Relaxed point defects in N6Mg8Zn (C2/m)

Each is one defect in a periodic cell, named by the atoms that it adds and removes. Nearby atoms may have rearranged, and its site needn't be the most stable one. Unless it was free, the lattice is the bulk crystal's, which may come from another functional.

N in place of one Mg atom (Mg39N31Zn5, charge -5), relaxed in r2SCAN:
75
Lattice="-5.1077 1.6318 -7.9581 1.5395 -6.5274 -7.92 -6.6473 -8.1592 -0.038" pbc="T T T"
N -8.14 -10.898 -14.934
N -4.583 -4.913 -14.146
Mg -8.92 -9.281 -13.774
Mg -9.858 -11.761 -13.496
N -8.282 -13.082 -13.435
Mg -3.238 -6.239 -13.444
Mg -7.207 -11.515 -12.969
Mg -6.372 -7.945 -12.997
N -9.349 -8.036 -12.032
N -6.193 -9.76 -11.917
N -9.165 -11.198 -11.656
N -2.597 -6.749 -11.607
N -6.344 -6.498 -11.577
Mg -1.824 -4.917 -11.233
Mg -8.289 -9.593 -11.075
Mg -8.483 -6.472 -10.958
Mg -4.299 -9.721 -10.668
Mg -4.291 -3.266 -10.74
Mg -4.297 -6.554 -10.636
Mg -6.418 -11.491 -10.3
Mg -6.447 -4.882 -10.169
Mg -6.446 -8.018 -10.09
N -4.483 -11.327 -9.455
N -4.542 -4.889 -9.372
N -4.533 -1.713 -9.43
N -4.557 -8.17 -9.323
N -7.431 -9.785 -9.101
N -0.878 -8.183 -9.113
N -0.88 -4.927 -9.121
N -7.529 -3.199 -9.055
N -7.618 -6.515 -8.944
Mg -2.795 -1.998 -8.383
Mg -2.82 -11.04 -8.291
Mg -2.812 -5.011 -8.261
Mg -2.835 -8.051 -8.201
Zn -5.439 -9.609 -8.053
Zn -5.367 -3.405 -8.066
Zn -4.888 -12.684 -7.995
Zn -5.429 -6.496 -7.959
Zn -4.881 -0.319 -8.002
Mg -7.352 -11.566 -7.799
Mg -7.714 -8.205 -7.716
Mg -0.672 -6.531 -7.738
Mg -7.722 -4.826 -7.747
Mg -7.353 -1.491 -7.735
Mg -9.822 -6.536 -7.531
N -2.983 -0.546 -7.007
N -2.575 -9.55 -6.759
N -2.72 -6.529 -6.824
N -2.568 -3.506 -6.835
N -5.923 -8.096 -6.558
N -5.921 -4.948 -6.59
N -5.796 -1.708 -6.455
N -5.842 -11.331 -6.443
Mg -3.767 -2.15 -5.865
Mg -3.785 -5.046 -5.764
Mg -3.785 -7.994 -5.69
Mg -6.087 -9.627 -5.258
Mg -6.085 -3.406 -5.32
Mg -6.15 -6.518 -5.246
Mg -1.198 -3.487 -5.121
Mg -8.708 -8.087 -5.029
Mg -1.141 -6.544 -5.031
N -4.255 -6.534 -4.076
N -4.252 -3.377 -4.135
N -1.076 -1.688 -3.922
N -7.565 -6.561 -3.758
N -1.206 -4.936 -3.704
Mg -3.312 -4.933 -3.147
Mg -3.268 -1.816 -3.092
Mg -5.758 -9.791 -2.641
Mg -5.763 -6.565 -2.631
Mg -1.296 -3.307 -2.268
Mg -1.31 0.025 -2.256
N -6.031 -8.197 -1.306

N in place of one Mg atom (Mg39N31Zn5, charge +2, atomic moments summing to 0.7 μB), loosely relaxed in r2SCAN:
75
Lattice="-5.1077 1.6318 -7.9581 1.5395 -6.5274 -7.92 -6.6473 -8.1592 -0.038" pbc="T T T"
N -4.959 -4.909 -14.158
Mg -8.91 -13.081 -13.676
Mg -8.964 -9.747 -13.707
Mg -4.521 -6.652 -13.096
Mg -6.923 -11.33 -12.939
Mg -6.924 -8.133 -12.856
N -9.198 -11.434 -12.14
N -2.592 -6.508 -12.061
N -9.306 -8.137 -12.035
N -6.093 -9.733 -11.855
N -6.166 -6.557 -11.737
Mg -1.567 -4.92 -11.08
Mg -8.403 -6.518 -11.001
Mg -8.65 -9.765 -10.909
Mg -4.135 -9.685 -10.651
Mg -4.114 -3.385 -10.615
Mg -4.102 -6.529 -10.544
Mg -6.301 -11.29 -10.264
Mg -6.353 -8.166 -10.21
Mg -6.353 -4.833 -10.141
N -4.207 -11.499 -9.662
N -4.289 -1.672 -9.481
N -4.452 -8.143 -9.299
N -4.416 -4.951 -9.305
N -0.841 -4.683 -9.228
N -7.424 -9.743 -9.078
Mg -0.029 -6.55 -9.114
N -7.498 -6.493 -9.069
N -7.517 -3.282 -9.113
Mg -2.64 -4.947 -8.275
Mg -2.778 -11.269 -8.19
Mg -2.697 -8.174 -8.225
Mg -9.479 -6.494 -8.245
Mg -2.719 -1.751 -8.17
Zn -4.837 -12.772 -8.072
Zn -5.347 -6.492 -8.107
Zn -5.263 -9.587 -7.989
Zn -4.839 -0.281 -7.992
Zn -4.983 -3.4 -7.939
Mg -7.362 -11.46 -7.791
Mg -7.511 -8.124 -7.765
Mg -7.493 -4.839 -7.761
Mg -7.353 -1.63 -7.756
N -0.797 -6.579 -7.064
N -9.459 -8.177 -6.92
N -2.075 -6.54 -6.857
N -9.473 -4.842 -6.927
N -2.699 -9.706 -6.772
N -2.706 -3.399 -6.842
N -5.69 -11.459 -6.672
N -5.798 -4.846 -6.594
N -5.717 -1.571 -6.576
N -5.883 -8.175 -6.524
Mg -3.953 -4.775 -5.662
Mg -3.835 -1.613 -5.713
Mg -4.009 -8.314 -5.633
Mg -6.122 -9.899 -5.375
Mg -6.054 -6.466 -5.404
Mg -6.063 -3.211 -5.349
Mg 0.633 -4.761 -5.212
Mg -8.295 -8.176 -4.99
Mg -1.852 -3.378 -4.906
Mg -1.752 -6.518 -4.779
N -4.016 -6.565 -4.292
N -7.691 -6.444 -4.113
N -4.08 -3.26 -4.141
N -1.055 -1.741 -4.021
N -0.9 -4.919 -3.819
Mg -3.125 -1.612 -3.138
Mg -3.693 -4.988 -2.907
Mg -6.061 -6.742 -2.779
Mg -5.964 -9.72 -2.733
Mg -1.241 -3.442 -2.244
N -6.157 -8.19 -1.253
N -2.44 -1.853 -1.26

N in place of one Mg atom (Mg39N31Zn5, charge -2, atomic moments summing to 0.7 μB), loosely relaxed in r2SCAN:
75
Lattice="-5.1077 1.6318 -7.9581 1.5395 -6.5274 -7.92 -6.6473 -8.1592 -0.038" pbc="T T T"
N -3.982 -4.67 -14.363
Mg -8.935 -9.732 -13.668
Mg -8.812 -12.928 -13.605
Mg -4.45 -6.437 -13.317
Mg -6.574 -11.234 -13.115
Mg -4.491 -3.126 -13.1
Mg -6.867 -8.089 -12.875
N -9.313 -8.093 -12.131
N -9.239 -11.386 -12.029
N -2.466 -6.523 -12.036
N -6.013 -6.511 -11.855
N -5.991 -9.667 -11.849
Mg -1.515 -4.91 -11.057
Mg -8.665 -6.49 -10.993
Mg -8.832 -9.67 -10.876
Mg -4.085 -9.759 -10.615
Mg -4.07 -6.56 -10.632
Mg -4.011 -3.44 -10.483
Mg -6.442 -11.197 -10.284
Mg -6.345 -4.984 -10.334
Mg -6.34 -8.116 -10.25
N -4.229 -1.602 -9.641
N -4.463 -11.391 -9.408
N -4.379 -8.175 -9.363
N -4.491 -4.988 -9.29
N -7.632 -6.541 -9.212
N -0.934 -4.692 -9.183
N -7.504 -3.325 -9.17
N -7.493 -9.729 -9.123
Mg -0.093 -6.498 -8.79
Mg -2.769 -11.361 -8.22
Mg -9.545 -6.551 -8.231
Mg -2.77 -1.667 -8.177
Zn -5.016 -0.284 -8.171
Zn -5.182 -9.751 -8.083
Mg -2.599 -8.136 -8.127
Mg -2.665 -5.055 -8.137
Zn -4.885 -6.699 -7.942
Mg -7.421 -4.939 -7.891
Zn -4.876 -12.895 -7.803
Mg -7.403 -11.446 -7.798
Mg -7.469 -8.1 -7.824
Zn -4.948 -3.545 -7.784
Mg -7.336 -1.715 -7.768
N -9.36 -8.16 -6.892
N -9.395 -4.852 -6.928
N -2.815 -3.323 -6.901
N -2.628 -9.805 -6.793
N -3.132 -6.576 -6.806
N -0.189 -6.686 -6.706
N -5.753 -11.422 -6.589
N -5.89 -8.16 -6.579
N -5.64 -1.559 -6.646
N -6.015 -4.769 -6.407
Mg -3.982 -8.198 -5.74
Mg -4.019 -5.001 -5.68
Mg -3.787 -1.516 -5.743
Mg -6.117 -9.834 -5.437
Mg -1.657 -6.595 -5.257
Mg -6.095 -6.529 -5.337
Mg -5.929 -3.078 -5.28
Mg -8.34 -8.155 -4.988
Mg -1.935 -3.377 -5.002
N -7.758 -6.396 -4.107
N -4.04 -3.266 -4.132
N -1.072 -1.76 -4.112
N -4.381 -6.539 -4.045
N -1.122 -4.987 -3.956
Mg -3.052 -1.612 -3.098
Mg -3.417 -4.998 -3.046
Mg -6.084 -9.637 -2.828
Mg -6.1 -6.592 -2.671
Mg -1.202 -3.506 -2.295
N -6.169 -8.211 -1.353
N -2.322 -1.878 -1.238

N in place of one Mg atom (Mg39N31Zn5, charge -4, atomic moments summing to 0.8 μB), relaxed in r2SCAN:
75
Lattice="-5.1077 1.6318 -7.9581 1.5395 -6.5274 -7.92 -6.6473 -8.1592 -0.038" pbc="T T T"
N -8.129 -10.913 -14.929
N -4.637 -4.974 -14.131
Mg -8.917 -9.322 -13.762
Mg -9.916 -11.799 -13.598
Mg -3.291 -6.293 -13.469
Mg -7.225 -11.56 -12.976
Mg -6.486 -7.969 -12.932
N -9.337 -8.062 -12.036
N -6.2 -9.786 -11.915
N -9.102 -11.281 -11.8
N -2.554 -6.731 -11.635
N -6.363 -6.501 -11.542
Mg -8.337 -9.638 -11.053
Mg -1.827 -4.934 -11.097
Mg -8.492 -6.466 -10.961
Mg -4.253 -3.266 -10.787
Mg -4.311 -9.705 -10.675
Mg -4.292 -6.557 -10.654
Mg -6.407 -11.457 -10.319
Mg -6.431 -4.868 -10.153
Mg -6.482 -7.991 -10.036
N -4.467 -11.323 -9.475
N -4.452 -1.689 -9.468
N -4.508 -4.873 -9.395
N -4.56 -8.155 -9.318
N -7.455 -9.77 -9.081
N -0.861 -8.177 -9.091
N -0.891 -4.918 -9.116
N -7.501 -3.191 -9.036
N -7.738 -6.515 -8.924
Mg -2.803 -11.047 -8.284
Mg -2.794 -1.927 -8.308
Mg -2.83 -8.067 -8.196
Mg -2.818 -4.972 -8.238
Zn -5.33 -3.383 -8.062
Zn -4.881 -12.655 -8.033
Zn -5.425 -9.611 -8.045
Zn -4.928 -0.278 -8.047
Zn -5.254 -6.504 -7.895
Mg -7.356 -11.548 -7.805
Mg -7.679 -8.173 -7.658
Mg -9.74 -6.483 -7.749
Mg -0.71 -6.517 -7.721
Mg -7.674 -4.818 -7.735
Mg -7.35 -1.486 -7.701
N -2.956 -0.487 -6.895
N -2.787 -6.519 -6.846
N -2.565 -3.47 -6.821
N -2.583 -9.557 -6.747
N -5.899 -4.952 -6.59
N -5.827 -11.353 -6.466
N -5.898 -8.103 -6.549
N -5.728 -1.716 -6.507
Mg -3.756 -2.149 -5.809
Mg -3.812 -8.005 -5.687
N -9.819 -6.631 -5.726
Mg -3.803 -5.033 -5.738
Mg -6.08 -9.65 -5.272
Mg -6.158 -6.519 -5.253
Mg -6.098 -3.388 -5.334
Mg -1.216 -3.49 -5.111
Mg -1.166 -6.56 -5
Mg -8.71 -8.104 -4.946
N -4.273 -6.53 -4.077
N -4.255 -3.366 -4.12
N -1.06 -1.691 -3.912
N -7.629 -6.557 -3.786
N -1.199 -4.937 -3.697
Mg -3.319 -4.928 -3.126
Mg -3.27 -1.821 -3.062
Mg -5.764 -9.768 -2.673
Mg -5.783 -6.558 -2.655
Mg -1.268 -3.32 -2.255
Mg -1.318 0.014 -2.227
N -6.063 -8.184 -1.326

N in place of one Zn atom (Mg40N31Zn4, charge +1), loosely relaxed in r2SCAN:
75
Lattice="-5.1077 1.6318 -7.9581 1.5395 -6.5274 -7.92 -6.6473 -8.1592 -0.038" pbc="T T T"
N -3.965 -4.965 -14.937
Mg -8.994 -9.896 -13.745
Mg -8.823 -13.204 -13.588
Mg -4.572 -6.59 -13.102
Mg -6.961 -8.129 -12.919
Mg -6.923 -11.432 -12.811
N -9.192 -11.392 -12.145
N -2.776 -6.468 -12
N -9.236 -8.072 -11.915
N -6.179 -9.735 -11.836
N -6.229 -6.458 -11.821
Mg -8.405 -9.782 -11.011
Mg -8.321 -6.464 -10.971
Mg -2.183 -4.838 -10.801
Mg -4.22 -3.106 -10.769
Mg -4.255 -9.604 -10.658
Mg -4.299 -6.514 -10.52
Mg -6.31 -4.735 -10.26
Mg -6.283 -11.45 -10.19
Mg -6.434 -8.183 -10.141
N -4.21 -11.286 -9.57
N -4.303 -4.75 -9.554
N -4.569 -8.106 -9.262
N -4.494 -1.625 -9.337
N -7.499 -9.868 -9.131
N -0.918 -8.227 -9.08
N -7.48 -6.589 -9.052
N -0.969 -4.961 -9.126
N -7.48 -3.3 -9.129
Mg -2.823 -11.63 -8.154
Mg -2.869 -8.221 -8.165
Mg -2.772 -1.693 -8.168
Mg -9.321 -6.605 -8.069
Mg -2.86 -4.925 -8.121
Zn -5.087 -3.386 -8.104
N -5.021 -13.985 -8.024
Zn -4.955 -10.12 -7.961
Zn -5.293 -0.387 -7.938
Mg -7.38 -11.528 -7.812
Zn -5.233 -6.684 -7.838
Mg -0.87 -6.576 -7.835
Mg -7.548 -1.724 -7.758
Mg -7.352 -8.321 -7.739
Mg -7.355 -4.934 -7.747
N -2.875 -9.886 -6.839
N -9.307 -8.233 -6.791
N -2.703 -6.59 -6.801
N -9.225 -4.984 -6.789
N -2.68 -3.271 -6.813
N -5.649 -4.833 -6.632
N -5.945 -1.582 -6.48
N -5.889 -11.3 -6.441
N -5.957 -8.019 -6.295
Mg -3.932 -8.071 -5.704
Mg -3.803 -4.645 -5.674
Mg -3.866 -1.61 -5.716
Mg 0.681 -4.915 -5.455
Mg -6.108 -3.238 -5.357
Mg -5.893 -9.735 -5.195
Mg -5.915 -6.31 -5.219
Mg -7.972 -8.079 -5.122
Mg -1.478 -3.174 -5.073
Mg -1.921 -6.425 -4.884
N -4.191 -3.147 -4.122
N -4.052 -6.457 -4.038
N -0.872 -4.858 -4.001
N -7.505 -6.458 -3.848
N -0.974 -1.54 -3.79
Mg -3.318 -1.556 -3.106
Mg -3.673 -4.765 -2.873
Mg -5.766 -9.775 -2.586
Mg -5.71 -6.502 -2.631
Mg -1.386 0.164 -2.351
Mg -1.332 -3.255 -2.264
N -6.121 -8.108 -1.2

N in place of one Zn atom (Mg40N31Zn4, charge -1, atomic moments summing to 1.4 μB), loosely relaxed in r2SCAN:
75
Lattice="-5.1077 1.6318 -7.9581 1.5395 -6.5274 -7.92 -6.6473 -8.1592 -0.038" pbc="T T T"
N -4.591 -4.956 -14.014
Mg -9.204 -13.001 -13.728
Mg -9.144 -9.704 -13.727
Mg -4.491 -6.7 -13.112
Mg -4.486 -3.203 -13.129
Mg -7.034 -11.379 -12.875
Mg -7.041 -8.127 -12.853
N -9.191 -8.096 -12.06
N -9.223 -11.367 -12.02
N -2.503 -6.511 -11.988
N -6.21 -9.753 -11.835
N -6.147 -6.558 -11.754
Mg -8.416 -9.737 -10.98
Mg -8.553 -6.438 -10.956
Mg -1.803 -4.836 -10.948
Mg -4.137 -9.658 -10.597
Mg -4.117 -6.471 -10.56
Mg -4.177 -3.257 -10.561
Mg -6.348 -11.309 -10.185
Mg -6.35 -8.048 -10.186
Mg -6.37 -4.901 -10.181
N -4.458 -11.227 -9.399
N -4.421 -8.066 -9.355
N -4.369 -1.609 -9.396
N -4.419 -4.866 -9.342
N -7.459 -9.78 -9.087
N -0.841 -8.211 -9.066
N -7.572 -6.499 -9.082
N -0.861 -4.902 -9.124
N -7.522 -3.278 -9.073
Mg -2.888 -11.47 -8.172
Mg -2.731 -8.095 -8.169
Mg -2.71 -4.936 -8.15
Mg -2.701 -1.746 -8.182
Mg -9.451 -6.48 -8.122
Zn -5.04 -9.682 -8.02
Zn -5.02 -6.506 -7.904
Zn -5.077 -3.422 -7.887
Mg -7.241 -11.517 -7.77
Mg -7.442 -8.144 -7.777
Mg -0.48 -6.518 -7.776
Zn -4.924 -0.408 -7.8
Mg -7.449 -4.88 -7.72
Mg -7.476 -1.67 -7.717
N -9.486 -8.209 -6.917
N -2.804 -9.777 -6.834
N -2.733 -6.518 -6.808
N -9.404 -4.905 -6.818
N -2.691 -3.307 -6.814
N -5.779 -8.038 -6.6
N -5.775 -4.875 -6.545
N -5.775 -1.715 -6.531
N -6.071 -11.277 -6.197
Mg -3.849 -7.992 -5.73
Mg -3.806 -4.91 -5.693
Mg -3.835 -1.838 -5.709
Mg -6.073 -9.529 -5.316
Mg -6.097 -6.466 -5.321
Mg -6.106 -3.31 -5.273
Mg -1.407 -6.537 -5.086
Mg -1.431 -3.191 -5.065
Mg -8.607 -8.075 -4.996
N -4.202 -6.443 -4.092
N -4.16 -3.224 -4.092
N -7.705 -6.462 -3.919
N -1.033 -1.485 -3.855
N -1.044 -4.835 -3.78
Mg -3.245 -4.846 -3.085
Mg -3.246 -1.646 -3.046
Mg -5.739 -9.915 -2.832
Mg -5.741 -6.223 -2.741
Mg -1.267 0.109 -2.348
Mg -1.255 -3.303 -2.146
N -5.689 -8.079 -1.844
N -6.445 -8.331 -0.797

N in place of one Zn atom (Mg40N31Zn4, charge -3), loosely relaxed in r2SCAN:
75
Lattice="-5.1077 1.6318 -7.9581 1.5395 -6.5274 -7.92 -6.6473 -8.1592 -0.038" pbc="T T T"
N -3.768 -5.034 -15.369
N -4.605 -4.965 -13.984
Mg -9.091 -9.688 -13.785
Mg -2.494 -4.982 -13.646
Mg -4.496 -6.759 -13.137
Mg -4.424 -3.185 -13.134
Mg -7.03 -11.383 -12.901
Mg -7.056 -8.115 -12.852
N -9.141 -8.163 -12.103
N -9.204 -11.423 -11.999
N -2.519 -6.517 -12
N -6.198 -9.754 -11.852
N -6.064 -6.562 -11.805
Mg -8.372 -9.768 -11.013
Mg -1.67 -4.901 -10.967
Mg -8.796 -6.458 -10.831
Mg -10.794 -8.251 -10.718
Mg -4.133 -9.632 -10.629
Mg -4.124 -6.463 -10.593
Mg -4.147 -3.293 -10.554
Mg -6.315 -11.341 -10.218
Mg -6.373 -8.021 -10.216
Mg -6.395 -4.938 -10.222
N -4.44 -11.21 -9.451
N -4.445 -8.059 -9.382
N -4.397 -1.652 -9.379
N -4.455 -4.881 -9.349
N -7.446 -9.772 -9.089
N -0.845 -8.238 -9.058
N -7.423 -6.501 -9.108
N -0.87 -4.905 -9.11
N -7.527 -3.292 -9.116
Mg -2.9 -11.451 -8.21
Mg -2.779 -8.128 -8.2
Mg -2.757 -4.917 -8.189
Mg -2.719 -1.684 -8.153
Zn -5.175 -9.672 -8.08
Mg -9.935 -6.411 -8.116
Zn -5.236 -6.509 -8.032
Zn -5.145 -0.373 -7.97
Zn -5.182 -3.403 -7.949
Mg -7.285 -11.52 -7.786
Mg -7.519 -8.068 -7.756
Mg -7.538 -4.942 -7.76
Mg -0.675 -6.524 -7.732
Mg -7.508 -1.698 -7.742
N -2.786 -9.763 -6.856
N -9.358 -8.227 -6.811
N -2.664 -6.524 -6.847
N -9.397 -4.828 -6.822
N -2.684 -3.31 -6.833
N -5.786 -8.058 -6.584
N -5.809 -4.882 -6.577
N -5.799 -1.741 -6.56
N -6.039 -11.293 -6.251
Mg -3.836 -7.969 -5.765
Mg -3.806 -4.9 -5.755
Mg -3.817 -1.78 -5.737
Mg -6.022 -9.576 -5.285
Mg -6.075 -6.459 -5.325
Mg -6.105 -3.317 -5.305
Mg -1.463 -6.536 -5.065
Mg -1.417 -3.213 -5.105
Mg -8.475 -8.117 -4.929
N -4.115 -6.404 -4.179
N -4.144 -3.19 -4.114
N -7.692 -6.433 -3.936
N -1.001 -4.862 -3.815
N -1.021 -1.577 -3.837
Mg -3.262 -4.828 -3.122
Mg -3.163 -1.597 -3.063
Mg -5.686 -6.294 -2.726
Mg -1.24 -3.303 -2.224
Mg -7.61 -8.063 -2.071
N -5.553 -8.101 -1.992

N in place of one Zn atom (Mg40N31Zn4, charge -2, atomic moments summing to 0.7 μB), loosely relaxed in r2SCAN:
75
Lattice="-5.1077 1.6318 -7.9581 1.5395 -6.5274 -7.92 -6.6473 -8.1592 -0.038" pbc="T T T"
N -4.599 -4.927 -14.016
Mg -9.207 -12.991 -13.761
Mg -9.15 -9.69 -13.716
Mg -4.482 -6.681 -13.14
Mg -4.493 -3.19 -13.126
Mg -7.052 -11.369 -12.897
Mg -7.05 -8.11 -12.824
N -9.206 -8.095 -12.059
N -9.231 -11.365 -12.022
N -2.513 -6.507 -11.996
N -6.211 -9.751 -11.846
N -6.097 -6.56 -11.767
Mg -8.445 -9.731 -10.972
Mg -1.774 -4.84 -10.971
Mg -8.708 -6.446 -10.87
Mg -4.108 -9.636 -10.58
Mg -4.121 -6.477 -10.567
Mg -4.181 -3.291 -10.559
Mg -6.351 -11.283 -10.206
Mg -6.361 -8.031 -10.184
Mg -6.388 -4.956 -10.189
N -4.467 -11.204 -9.389
N -4.35 -1.648 -9.409
N -4.423 -8.059 -9.338
N -4.429 -4.885 -9.329
N -7.453 -9.774 -9.092
N -0.867 -8.27 -9.053
N -7.56 -6.522 -9.083
N -0.863 -4.886 -9.144
N -7.529 -3.31 -9.067
Mg -2.892 -11.481 -8.167
Mg -9.519 -6.53 -8.171
Mg -2.689 -1.762 -8.181
Mg -2.72 -8.097 -8.145
Mg -2.692 -4.951 -8.149
Zn -5.04 -9.67 -8.006
Zn -5.015 -6.514 -7.894
Mg -0.357 -6.528 -7.855
Zn -5.092 -3.424 -7.897
Mg -7.239 -11.526 -7.781
Mg -7.446 -8.146 -7.761
Zn -4.896 -0.389 -7.833
Mg -7.47 -4.925 -7.726
Mg -7.487 -1.692 -7.707
N -9.442 -8.238 -6.901
N -2.805 -9.791 -6.809
N -2.778 -6.52 -6.795
N -9.426 -4.93 -6.841
N -2.691 -3.313 -6.811
N -5.782 -8.042 -6.573
N -5.761 -1.704 -6.551
N -5.794 -4.863 -6.535
N -6.07 -11.275 -6.207
Mg -3.86 -7.981 -5.697
Mg -3.809 -4.898 -5.701
Mg -3.829 -1.81 -5.711
Mg -6.072 -9.542 -5.291
Mg -6.1 -6.451 -5.311
Mg -6.102 -3.287 -5.276
Mg -1.392 -6.535 -5.119
Mg -1.435 -3.189 -5.067
Mg -8.607 -8.07 -4.991
N -4.199 -6.426 -4.085
N -4.143 -3.203 -4.088
N -7.719 -6.434 -3.949
N -1.039 -1.481 -3.851
N -1.052 -4.837 -3.779
Mg -3.226 -4.838 -3.09
Mg -3.191 -1.611 -3.04
Mg -5.755 -9.891 -2.78
Mg -5.73 -6.213 -2.713
Mg -7.783 -7.972 -2.399
Mg -1.255 -3.324 -2.129
N -5.644 -8.056 -1.889
N -6.521 -8.389 -0.786

Mg in place of one N atom (Mg41N29Zn5, charge +1), loosely relaxed in r2SCAN:
75
Lattice="-5.1077 1.6318 -7.9581 1.5395 -6.5274 -7.92 -6.6473 -8.1592 -0.038" pbc="T T T"
Mg -5.835 -7.986 -15.546
Mg -8.835 -13.287 -13.68
Mg -8.956 -9.848 -13.632
Mg -4.534 -6.6 -13.202
Mg -6.934 -11.418 -12.884
Mg -6.981 -8.175 -12.82
N -9.248 -11.446 -12.111
N -9.216 -8.147 -12.02
N -2.67 -6.545 -11.987
N -6.117 -9.796 -11.818
N -6.181 -6.547 -11.805
Mg -8.433 -6.495 -11.018
Mg -1.909 -4.881 -10.997
Mg -8.713 -9.799 -10.823
Mg -4.262 -3.287 -10.682
Mg -4.125 -9.702 -10.597
Mg -4.228 -6.541 -10.571
Mg -6.349 -11.333 -10.222
Mg -6.398 -8.191 -10.213
Mg -6.383 -4.954 -10.239
N -4.078 -1.617 -9.472
N -4.327 -11.305 -9.388
N -4.546 -4.861 -9.41
N -4.535 -8.142 -9.32
N -1.032 -4.822 -9.16
N -7.599 -6.531 -9.13
N -7.332 -9.824 -9.025
N -7.368 -3.16 -8.997
N -0.833 -7.975 -8.93
Mg -2.986 -4.604 -8.256
Mg -9.523 -6.602 -8.234
Mg -2.663 -11.252 -8.145
Mg -2.907 -8.233 -8.146
Mg -2.502 -1.778 -8.059
Zn -4.678 -12.717 -7.955
Zn -5.329 -9.767 -8.048
Zn -5.472 -3.423 -7.992
Mg 0.918 -6.912 -7.886
Zn -4.943 -6.443 -7.93
Mg -7.364 -8.095 -7.771
Mg -1.351 -6.31 -7.773
Mg -7.506 -4.98 -7.757
Mg -7.32 -11.621 -7.688
Zn -4.562 -0.686 -7.7
N -3.125 -6.514 -6.912
N -9.42 -4.879 -6.91
N -2.68 -9.742 -6.752
N -9.249 -8.288 -6.821
N -2.603 -3.324 -6.711
N -5.683 -11.502 -6.559
N -5.858 -4.903 -6.542
N -5.73 -1.767 -6.472
N -5.995 -8.249 -6.312
Mg -3.989 -8.209 -5.734
Mg -3.884 -4.864 -5.725
Mg -3.826 -1.726 -5.549
Mg 0.549 -5.026 -5.372
Mg -6.023 -6.486 -5.314
Mg -6.106 -3.323 -5.276
Mg -5.979 -9.959 -5.226
Mg -8.012 -8.24 -5.126
Mg -1.838 -6.536 -4.985
Mg -1.764 -3.296 -4.835
N -4.038 -6.456 -4.088
N -7.66 -6.493 -3.953
N -4.017 -3.214 -4.013
N -1.033 -4.911 -3.803
N -0.986 -1.653 -3.754
Mg -3.212 -4.832 -2.996
Mg -3.212 -1.548 -2.971
Mg -5.637 -6.364 -2.731
Mg -5.736 -9.617 -2.612
Mg -7.921 -7.886 -2.385
Mg -1.119 -3.163 -2.121
N -6.045 -7.896 -1.49

Mg in place of one N atom (Mg41N29Zn5, charge +3), loosely relaxed in r2SCAN:
75
Lattice="-5.1077 1.6318 -7.9581 1.5395 -6.5274 -7.92 -6.6473 -8.1592 -0.038" pbc="T T T"
N -4.22 -4.89 -14.53
Mg -8.972 -13.077 -13.687
Mg -8.979 -9.901 -13.635
Mg -4.595 -6.493 -13.346
Mg -6.799 -8.209 -12.888
Mg -6.954 -11.451 -12.829
N -9.144 -11.441 -12.06
N -2.481 -6.509 -12.065
N -9.098 -8.227 -11.922
N -6.136 -6.511 -11.87
N -6.1 -9.831 -11.804
Mg -8.271 -6.526 -10.981
Mg -8.391 -9.865 -10.917
Mg -1.748 -4.913 -10.944
Mg -4.121 -6.53 -10.793
Mg -4.118 -3.216 -10.669
Mg -4.161 -9.774 -10.639
Mg -10.716 -8.152 -10.615
Mg -6.308 -4.673 -10.292
Mg -6.267 -11.501 -10.168
Mg -6.356 -8.331 -10.233
N -4.408 -4.888 -9.499
N -4.31 -11.412 -9.408
N -4.45 -8.118 -9.435
N -4.362 -1.632 -9.362
N -0.849 -8.162 -9.054
N -7.403 -6.536 -9.061
N -0.845 -4.891 -9.051
N -7.4 -3.246 -9.064
N -7.371 -9.821 -9.029
Zn -5.453 -6.46 -8.736
Mg -2.806 -8.326 -8.282
Mg -2.807 -4.733 -8.279
Mg -9.349 -6.535 -8.18
Mg -2.743 -11.445 -8.12
Mg -2.723 -1.62 -8.123
Zn -5.213 -9.916 -8.014
Zn -5.183 -3.131 -8.047
Zn -5.012 0.031 -7.97
Zn -5.008 -13.114 -7.944
Mg -0.74 -6.526 -7.796
Mg -7.387 -11.478 -7.715
Mg -7.337 -8.18 -7.669
Mg -7.357 -4.879 -7.698
Mg -7.401 -1.599 -7.739
N -9.329 -8.161 -6.856
N -2.676 -9.816 -6.791
N -9.326 -4.909 -6.841
N -2.666 -3.255 -6.779
Mg -4.285 -6.568 -6.667
N -5.751 -11.427 -6.526
N -5.661 -4.937 -6.499
N -5.791 -1.648 -6.535
N -5.682 -8.158 -6.424
Mg -3.903 -1.537 -5.694
Mg -3.907 -8.702 -5.569
Mg -3.898 -4.407 -5.582
Mg -6.158 -9.834 -5.305
Mg 0.574 -4.933 -5.319
Mg -6.137 -3.258 -5.337
Mg -6.162 -6.526 -5.207
Mg -8.485 -8.153 -4.93
Mg -1.882 -6.496 -4.893
Mg -1.716 -3.228 -4.901
N -3.976 -6.501 -4.203
N -4.077 -3.18 -4.023
N -0.982 -4.871 -3.886
N -7.678 -6.539 -3.844
N -1.006 -1.616 -3.821
Mg -3.267 -1.581 -3.023
Mg -3.357 -4.822 -2.948
Mg -5.602 -6.542 -2.66
Mg -1.192 -3.19 -2.215
Mg -1.15 0.013 -2.249
N -5.878 -8.15 -1.448
